Relaxed surfaces of SrS3 (P-421m)

Miller indices refer to the conventional cell with roughly a = 6.7 Å, c = 3.9 Å. A slab's termination, or an adsorbate's site, needn't be the most stable one. Unless it was free, the lattice is the bulk crystal's, which may come from another functional.

A (101) slab (24 S and 8 Sr atoms), relaxed in r2SCAN+rVV10:
32
Lattice="6.7104 0 0 0 7.7724 0 0 0 28.3491" pbc="T T F"
S 1.222 7.192 7.638
Sr 0.052 1.984 8.505
S 3.408 2.37 8.797
S 5.546 4.955 8.86
S 2.121 3.953 9.136
S 0.096 6.577 9.269
Sr 3.265 6.692 9.854
S 4.543 1.767 10.44
S 1.236 1.242 11.173
Sr 6.665 4.017 11.628
S 3.348 4.311 12.269
S 5.455 6.814 12.337
S 2.106 5.959 12.575
S 6.671 0.686 12.72
Sr 3.362 1.034 13.328
S 4.582 3.818 13.868
S 1.227 3.181 14.481
Sr 0.007 5.964 15.021
S 3.316 6.313 15.629
S 5.461 1.039 15.775
S 2.1 0.185 16.012
S 6.703 2.687 16.081
Sr 3.31 2.981 16.721
S 4.592 5.757 17.177
S 1.188 5.231 17.909
Sr 6.62 0.307 18.496
S 3.451 0.421 19.08
S 5.476 3.045 19.213
S 2.191 2.043 19.489
S 0.053 4.628 19.552
Sr 3.407 5.015 19.844
S 4.577 7.579 20.711

A (001) slab (18 S and 6 Sr atoms), relaxed in r2SCAN+rVV10:
24
Lattice="6.7104 0 0 0 6.7104 0 0 0 26.983" pbc="T T F"
S 2.128 1.228 7.79
S 4.583 5.483 7.79
S 3.355 0 8.945
Sr 0 0 9.503
Sr 3.355 3.355 9.503
S 0 3.355 10.223
S 5.461 2.105 11.312
S 1.25 4.605 11.312
S 2.11 1.245 11.691
S 4.601 5.465 11.691
S 3.355 0 12.803
Sr 0 0 13.491
Sr 3.355 3.355 13.491
S 0 3.355 14.18
S 5.465 2.11 15.292
S 1.245 4.601 15.292
S 2.105 1.25 15.671
S 4.605 5.461 15.671
S 3.355 0 16.76
Sr 0 0 17.48
Sr 3.355 3.355 17.48
S 0 3.355 18.038
S 5.483 2.128 19.193
S 1.228 4.583 19.193

A (102) slab (36 S and 12 Sr atoms), relaxed in r2SCAN+rVV10 with the first 18 atoms held:
48
Lattice="6.7104 0 0 0 13.9821 0 0 0 28.1572" pbc="T T F"
S 2.111 10.36 12.23
S 5.466 11.243 12.163
Sr 0 2.2 12.667
S 4.6 7.971 12.928
S 0 12.75 12.884
S 1.244 7.191 13.347
S 3.355 2.412 13.391
Sr 3.355 12.962 13.608
S 5.466 4.802 14.045
S 2.111 3.919 14.112
Sr 0 9.741 14.549
S 4.6 1.53 14.81
S 0 6.309 14.766
S 1.244 0.75 15.229
S 3.355 9.953 15.274
Sr 3.355 6.521 15.49
S 5.466 12.343 15.927
S 2.111 11.46 15.995
S 1.23 12.563 7.785
S 5.461 10.219 8.491
Sr 0.067 0.976 9.103
S 0.024 11.686 9.245
S 3.49 1.286 9.517
S 1.283 6.263 9.608
Sr 3.341 11.866 9.838
S 2.16 2.736 10.147
S 5.605 3.787 10.23
Sr 6.674 8.659 10.787
S 4.606 0.383 11.031
S 0.111 5.301 11.025
S 3.348 8.844 11.526
S 1.28 13.649 11.517
Sr 3.293 5.22 11.615
Sr 6.649 3.501 16.543
S 4.635 9.054 16.64
S 6.703 13.859 16.632
S 3.467 3.42 17.132
S 1.251 8.338 17.126
Sr 3.319 0.062 17.37
S 2.25 4.934 17.927
S 5.515 5.985 18.011
Sr 6.696 10.837 18.32
S 4.638 2.458 18.549
S 0.135 7.435 18.64
S 3.379 11.017 18.913
Sr 3.422 7.745 19.054
S 2.106 12.484 19.666
S 4.586 10.14 20.373

A (101) slab (36 S and 12 Sr atoms), relaxed in r2SCAN+rVV10 with the first 16 atoms held:
48
Lattice="6.7104 0 0 0 7.7724 0 0 0 35.1212" pbc="T T F"
S 1.244 3.171 14.472
Sr 0 5.937 15.021
S 5.466 1.022 15.728
S 3.355 6.318 15.673
S 2.111 0.182 16.007
S 0 2.659 16.062
Sr 3.355 3.04 16.714
S 4.6 5.806 17.263
S 1.244 5.15 17.858
Sr 0 0.144 18.407
S 3.355 0.524 19.059
S 5.466 3.001 19.114
S 2.111 2.161 19.393
S 0 4.638 19.448
Sr 3.355 5.019 20.1
S 4.6 0.012 20.649
S 1.238 7.194 7.638
Sr 0.062 1.982 8.503
S 3.428 2.372 8.801
S 5.556 4.963 8.862
S 2.136 3.954 9.134
S 0.109 6.583 9.269
Sr 3.276 6.701 9.861
S 4.563 1.772 10.445
S 1.255 1.238 11.162
Sr 6.689 4.016 11.618
S 3.363 4.32 12.274
S 5.471 6.812 12.334
S 2.12 5.963 12.593
S 6.69 0.684 12.713
Sr 3.374 1.041 13.323
S 4.606 3.818 13.867
S 1.25 7.138 21.255
Sr 0.019 2.143 21.798
S 3.335 2.5 22.409
S 5.476 4.993 22.528
S 2.116 4.144 22.787
S 0.008 6.636 22.847
Sr 3.333 6.94 23.503
S 4.611 1.946 23.96
S 1.208 1.411 24.676
Sr 6.631 4.255 25.26
S 3.464 4.374 25.853
S 5.492 7.002 25.988
S 0.073 0.812 26.32
S 2.201 5.993 26.259
Sr 3.418 1.202 26.619
S 4.593 3.763 27.484
